Relaxed structures: amorphous Si49.5Al40.5Ta10 oxide

A learned potential made each cell by melting and quenching, and set its density. DFT then relaxed only the atoms.

A cell of the glass (Al11O52Si14Ta3), relaxed in r2SCAN:
80
Lattice="10.4858 0 0 0 10.4858 0 0 0 10.4858" pbc="T T T"
Al 8.635 6.234 0.118
O 1.506 8.534 0.198
O 3.719 0.132 0.329
O 9.142 10.209 0.306
Si 6.982 2.646 0.79
O 5.725 1.638 0.879
Al 0.456 7.408 0.88
O 8.987 7.772 0.935
O 8.643 5.064 1.397
Si 2.286 4.061 1.481
Si 8.788 9.296 1.557
O 2.949 2.586 1.722
Ta 4.166 1.232 1.984
O 0.747 3.897 1.97
O 7.525 2.974 2.326
O 3.228 5.088 2.315
O 7.423 9.763 2.288
O 0.888 6.754 2.405
O 9.999 9.299 2.622
Ta 9.491 4.014 2.678
O 3.327 10.462 3.154
O 5.206 1.926 3.412
O 5.637 6.047 3.499
O 9.639 2.452 3.797
Ta 3.681 6.121 3.838
O 3.492 7.962 3.823
Al 6.729 2.603 3.896
O 9.731 5.213 4.028
Al 0.63 6.304 4.019
Al 7.011 10.046 3.954
Al 9.856 9.142 4.3
Si 3.844 9.484 4.359
O 5.427 9.642 4.425
O 7.626 1.183 4.643
O 8.102 8.829 4.723
O 6.866 4.074 4.808
O 2.118 5.706 4.756
Si 6.233 5.539 4.919
O 10.07 0.136 5.098
Si 9.289 1.526 5.078
O 0.141 7.712 5.064
O 4.692 5.524 5.623
O 7.079 6.657 5.749
O 3.09 9.677 5.78
Si 7.64 8.128 6.15
O 9.561 2.302 6.451
Si 0.045 7.642 6.755
O 6.671 9.194 6.855
O 1.602 0.987 6.996
O 8.974 8.02 7.056
Si 2.156 9.983 7.098
O 1.05 8.791 7.237
O 0.281 6.173 7.287
Al 4.632 5.51 7.429
Al 0.343 2.014 7.628
O 6.073 4.619 7.887
O 3.187 4.798 7.964
O 5.003 7.071 8.075
O 5.425 0.616 8.321
Si 6.616 10.046 8.261
O 0.855 3.687 8.378
O 8.015 0.325 8.477
O 3.012 9.859 8.525
Al 10.329 5.203 8.648
Si 2.463 3.777 8.928
O 3.127 2.34 9.038
O 8.55 4.968 9.042
Al 3.932 0.835 9.142
O 10.338 1.318 9.109
Si 6.918 4.845 9.192
O 6.495 8.898 9.408
Si 5.57 7.57 9.486
Si 8.952 0.856 9.689
O 6.774 6.398 9.924
O 10.397 6.205 10.106
Al 3.042 9.013 10.234
O 6.453 3.913 10.422
O 2.328 4.443 10.415
O 8.251 2.104 10.469
O 4.347 7.859 10.473

A cell of the glass (Al11O52Si14Ta3), relaxed in r2SCAN:
80
Lattice="10.4858 0 0 0 10.4858 0 0 0 10.4858" pbc="T T T"
O 5.627 5.811 0.09
O 10.41 0.611 0.153
Si 9.932 5.749 0.203
O 5.156 9.563 0.488
Si 8.798 0.579 0.654
Si 7.068 5.794 0.81
Al 1.482 0.892 1.113
Si 3.713 8.994 1.128
O 4.064 2.586 1.191
O 10.339 4.529 1.25
O 10.015 7.098 1.163
O 8.573 2.008 1.28
O 2.661 10.189 1.387
O 7.398 7.185 1.659
O 8.765 9.831 1.763
O 7.173 4.584 1.853
O 1.058 2.02 2.39
Al 7.655 3.006 2.36
Ta 8.923 8.102 2.38
O 3.881 8.182 2.522
O 6.236 2.105 2.746
Si 4.757 2.671 2.663
Ta 0.151 3.591 2.815
O 4.604 4.143 3.252
O 0.021 8.547 3.401
O 8.986 3.312 3.529
O 3.866 1.624 3.642
O 1.076 4.742 3.96
O 8.127 7.954 4.207
Al 3.84 7.823 4.252
Al 5.172 5.283 4.398
O 5.665 7.131 4.466
O 1.758 10.236 4.466
Si 0.92 8.848 4.676
O 1.95 7.579 4.79
O 3.652 6.002 4.854
Ta 3.179 0.81 5.109
Al 1.957 5.763 5.078
Si 6.954 7.705 5.244
O 4.091 9.387 5.215
O 6.393 4.667 5.446
O 2.035 2.243 5.78
O 0.146 8.98 6.061
O 6.606 8.922 6.332
O 9.928 2.879 6.392
O 4.551 0.938 6.534
Si 1.014 3.218 6.621
O 1.526 4.841 6.593
O 7.447 6.746 6.596
Si 6.869 5.137 6.901
Al 4.939 9.598 6.856
O 7.238 2.097 7.284
Si 8.654 2.872 7.535
O 8.194 4.446 7.493
Si 0.207 9.257 7.673
Al 7.654 8.213 7.781
O 3.871 8.649 7.826
Al 5.689 1.56 7.859
O 5.622 5.184 7.894
O 0.665 0.285 7.968
O 9.205 8.82 8.11
O 1.315 3.115 8.223
O 1.307 8.25 8.348
O 5.795 10.355 8.385
Al 1.827 4.893 8.641
O 3.083 6.286 8.562
Si 2.829 7.919 8.781
O 9.364 2.346 8.871
Al 0.485 1.629 9.081
O 4.685 2.207 9.107
O 6.739 8.196 9.234
Al 4.589 5.44 9.259
O 0.488 5.605 9.488
O 3.26 4.209 9.681
Si 6.285 9.64 9.805
Si 3.557 2.642 10.145
O 7.572 0.1 10.182
O 2.101 1.826 10.179
O 8.364 5.65 10.262
O 3.1 8.101 10.371

A cell of the glass (Al12O51Si14Ta2), relaxed in r2SCAN:
79
Lattice="10.4168 0 0 0 10.4168 0 0 0 10.4168" pbc="T T T"
Al 10.061 4.125 0.047
O 5.238 10.061 0.271
O 10.292 2.347 0.457
Ta 3.723 0.52 0.811
O 6.399 3.995 1.02
O 0.529 0.07 1.328
O 0.136 5.24 1.315
Al 1.563 6.387 1.287
O 0.944 7.957 1.531
O 8.414 0.725 1.64
Si 9.939 1.26 1.663
O 4.076 2.019 1.809
O 2.885 9.695 1.894
Si 1.289 9.333 2.215
Si 6.741 4.718 2.46
O 2.403 6.01 2.732
O 6.502 6.323 2.673
O 8.287 4.392 2.764
O 7.251 8.967 2.844
Si 7.59 0.126 2.942
Al 9.659 5.478 2.864
O 6.234 0.93 3.092
O 10.32 1.983 3.058
Al 5.143 2.194 3.147
O 9.008 7.042 3.091
Si 7.502 7.454 3.396
O 5.621 3.925 3.478
O 1.033 9.555 3.77
O 8.557 0.501 4.201
O 0.393 5.351 4.302
Si 2.019 5.994 4.284
Si 9.602 1.706 4.513
O 4.197 2.216 4.658
Al 4.436 4.012 4.957
O 2.988 4.902 4.975
O 7.19 7.459 4.996
O 9.215 3.132 5.094
O 2.086 7.399 5.067
Al 1.81 9.121 5.267
O 0.258 1.106 5.641
O 3.172 10.231 5.595
Al 9.883 4.611 5.706
Si 3.875 1.203 5.986
O 8.553 5.556 6.247
Si 7.574 6.814 6.441
O 5.191 4.16 6.476
O 8.257 1.051 6.708
O 5.329 1.187 6.739
Al 1.166 2.237 6.675
O 0.832 3.962 6.707
O 2.863 2.135 6.83
O 0.635 9.148 6.829
Al 9.824 0.259 7.223
O 6.133 6.483 7.168
O 8.312 7.898 7.392
O 0.866 6.399 7.529
Si 5.247 5.224 7.65
Ta 6.83 0.887 7.866
Al 1.661 4.946 7.978
Si 0.917 7.945 7.978
O 0.452 1.448 8.101
O 3.601 5.663 8.055
O 6.184 9.644 8.272
O 2.465 8.163 8.493
O 8.794 10.139 8.62
Si 8.656 8.526 8.868
O 5.894 4.633 8.997
O 10.219 8.102 9.146
Si 3.349 6.967 9.184
O 6.809 2.229 9.268
O 1.081 3.88 9.333
Al 1.12 2.064 9.575
O 4.75 7.478 9.679
Al 5.951 8.722 9.75
O 8.475 4.245 9.822
O 2.584 1.23 9.942
Si 6.935 3.769 9.889
O 7.586 8.155 9.996
O 2.388 6.175 10.193

A cell of the glass (Al11O52Si14Ta3), relaxed in r2SCAN:
80
Lattice="10.4858 0 0 0 10.4858 0 0 0 10.4858" pbc="T T T"
Si 3.971 2.523 0
O 3.001 3.836 0.039
O 8.203 9.018 0.067
Ta 1.186 3.197 0.18
Si 2.718 10.369 0.162
O 0.332 4.857 0.336
O 2.617 1.506 0.386
O 4.166 9.971 0.811
O 1.814 9.348 1.042
Si 0.057 6.285 1.079
O 4.924 2.256 1.325
O 9.14 0.593 1.427
Si 6.112 4.99 1.376
Ta 2.954 7.793 1.416
Si 8.138 9.829 1.445
O 0.372 2.408 1.721
O 7.317 3.983 1.832
O 1.486 6.692 1.785
Al 5.144 0.498 1.891
O 6.589 6.488 1.932
O 6.687 10.262 1.89
O 9.373 6.201 2.16
O 4.917 4.834 2.516
Si 9.813 1.531 2.553
O 8.802 8.791 2.606
Al 8.049 7.124 2.741
O 4.074 7.586 2.867
O 2.777 3.005 2.968
Al 4.54 3.03 3.081
O 8.685 2.364 3.338
Si 7.547 3.49 3.373
Al 5.353 6.518 3.412
O 4.599 1.059 3.482
O 10.43 0.519 3.705
O 6.105 3.092 4.021
O 6.898 7.572 4.057
Al 9.501 9.521 4.138
O 0.815 4.43 4.266
Si 2.092 3.397 4.361
O 7.946 4.63 4.478
O 2.792 10.127 4.726
O 5.362 9.509 4.849
Si 4.273 0.228 4.902
O 5.292 5.827 5.042
O 8.052 9.762 5.001
O 3.31 4.121 5.149
O 0.386 9.008 5.076
Al 1.258 0.29 5.154
O 1.517 2.109 5.243
Si 6.769 8.82 5.173
O 9.942 6.435 5.587
Si 0.344 5.08 5.7
Ta 6.498 4.703 5.822
Al 0.733 7.566 6.103
O 4.399 1.089 6.238
O 1.702 5.955 6.282
O 0.091 3.874 6.731
O 6.713 8.244 6.661
O 5.695 3.408 6.838
Al 3.1 4.885 6.753
O 0.968 0.581 7.041
O 7.353 5.764 7.099
Al 1.14 2.504 7.195
Al 4.388 2.357 7.411
O 2.783 3.2 7.459
O 1.314 8.416 7.47
Si 7.214 7.242 7.818
O 4.134 5.624 7.872
Si 1.111 9.832 8.156
O 8.699 7.726 8.303
O 6.197 7.203 9.026
O 4.626 2.045 9.136
O 0.698 2.536 9.058
O 10.275 9.72 9.106
O 2.415 10.166 9.083
Al 4.853 6.146 9.329
Si 9.373 8.451 9.572
O 5.6 4.895 10.377
O 10.251 7.376 10.404
O 3.732 7.056 10.452

A cell of the glass (Al11O52Si14Ta3), relaxed in r2SCAN:
80
Lattice="10.4858 0 0 0 10.4858 0 0 0 10.4858" pbc="T T T"
O 5.046 5.699 0.209
Si 5.478 2.637 0.504
Al 4.976 9.03 0.511
Si 8.086 4.156 0.614
Si 6.41 6.42 0.551
O 2.531 4.458 1.025
O 6.744 3.411 1.141
O 3.745 8.007 1.148
O 0.699 9.871 1.239
O 9.001 8.222 1.278
O 4.647 2.134 1.794
O 9.118 4.366 1.814
O 5.593 9.949 1.837
O 6.755 6.638 2.086
Si 2.343 4.819 2.548
Si 3.404 7.699 2.687
Al 8.054 7.661 2.699
Si 1.357 9.87 2.722
O 2.626 0.485 2.786
O 3.181 6.123 3.002
O 0.821 4.94 3.076
O 2.002 8.433 3.069
Si 9.696 5.102 3.171
Si 5.737 9.397 3.343
O 9.225 6.595 3.399
Ta 3.882 1.646 3.503
O 2.93 3.561 3.494
O 4.579 8.288 3.652
O 7.216 8.889 3.652
O 0.308 10.273 3.834
O 5.22 0.266 4.275
O 9.178 4.267 4.489
O 5.356 2.693 4.677
O 2.963 1.806 5.236
Al 2.792 3.637 5.288
O 7.569 1.441 5.477
Al -0.001 10.093 5.498
Al 5.868 1.243 5.742
O 6.852 4.737 5.702
Si 5.499 3.876 5.848
O 4.091 4.622 5.875
Si 8.472 4.755 5.858
O 10.141 1.287 6.058
O 9.573 8.848 6.14
O 1.441 3.504 6.353
Si 8.675 1.796 6.545
O 8.994 6.063 6.556
O 1.491 10.139 6.593
O 8.874 3.475 6.939
Ta 1.534 1.786 7.113
O 5.675 2.857 7.125
O 5.118 0.475 7.224
Al 9.604 7.541 7.197
O 1.026 7.443 7.68
O 3.398 8.814 7.695
Si 1.779 9.02 7.801
O 6.248 8.782 7.901
O 8.245 1.231 7.951
O 3.084 1.789 8.09
Si 4.837 9.542 8.059
Al 4.817 1.984 8.426
O 0.395 2.268 8.486
Al 9.816 3.636 8.571
O 0.02 5.181 8.778
O 8.991 7.993 8.81
Si 1.151 6.299 9.018
O 2.63 5.723 9.061
O 0.992 9.609 9.062
Al 7.458 8.765 9.17
Al 7.944 1.32 9.604
O 4.633 9.997 9.598
O 6.18 1.644 9.835
O 4.463 3.277 9.847
O 8.687 3.077 9.94
O 8.356 10.145 10.027
Al 3.611 4.89 10.224
O 0.694 7.231 10.285
O 7.643 5.524 10.356
O 6.378 7.961 10.381
Ta 10.155 8.842 10.476

A cell of the glass (Al11O50Si13Ta3), relaxed in r2SCAN:
77
Lattice="10.3402 0 0 0 10.3402 0 0 0 10.3402" pbc="T T T"
O 7.801 8.372 0.009
O 5.885 1.597 0.136
Al 6.563 7.062 0.092
O 10.315 5.975 0.342
O 7.112 5.44 0.588
Ta 3.249 4.152 0.742
Si 2.013 9.393 1.092
Al 8.965 2.432 1.152
O 8.103 0.85 1.301
O 3.614 9.361 1.331
O 5.574 7.534 1.412
O 2.248 5.536 1.517
O 1.3 8.01 1.547
Al 7.846 9.422 1.459
Si 6.501 1.456 1.621
O 7.356 3.058 1.647
Si 0.862 6.446 1.606
O 4.852 4.354 1.654
O 2.625 2.658 1.764
O 6.139 9.994 1.84
O 1.415 0.285 1.958
O 0.035 2.515 2.036
Al 6.529 4.597 2.118
Si 4.933 8.843 2.058
Si 1.413 1.832 2.516
O 5.605 1.909 2.881
O 8.527 8.846 2.897
O 0.105 6.191 3.017
O 4.597 8.547 3.614
O 7.051 5.1 3.717
O 1.509 1.968 4.115
O 3.892 0.605 4.338
Si 4.886 1.912 4.333
Si 8.422 8.775 4.495
O 3.981 3.186 4.639
Al 0.218 5.812 4.661
Si 3.851 9.4 4.774
O 7.572 7.428 4.872
O 2.332 8.92 4.993
Al 2.316 3.111 5.137
O 1.387 4.617 5.095
Si 7.305 5.858 5.11
O 9.956 8.801 5.083
O 7.555 9.954 5.176
O 6.035 1.691 5.449
O 8.976 5.552 5.74
O 1.023 6.859 5.907
Si 1.014 8.508 5.852
O 4.796 9.282 6.116
O 6.296 5.512 6.328
Ta 6.237 0.086 6.528
Al 1.894 5.278 6.734
O 2.394 3.469 6.965
O 3.497 5.996 7.035
O 1.161 9.146 7.308
Si 9.246 5.984 7.399
O 9.077 7.527 7.696
O 0.37 5.292 7.844
O 5.376 1.218 7.901
O 7.243 9.658 7.868
Ta 5.035 5.517 7.951
O 1.337 1.241 8.269
O 8.286 5.169 8.366
Al 2.232 2.659 8.521
Si 0.924 10.084 8.632
Al 8.505 8.831 8.717
O 6.093 3.654 8.805
O 5.879 6.908 8.809
Si 5.277 2.21 9.131
O 9.743 9.949 9.123
O 3.734 2.55 9.477
O 4.005 5.09 9.475
Al 7.567 4.281 9.645
Al 0.076 4.634 9.593
O 1.581 3.784 9.723
O 1.873 9.55 9.836
O 9.09 3.424 10.021
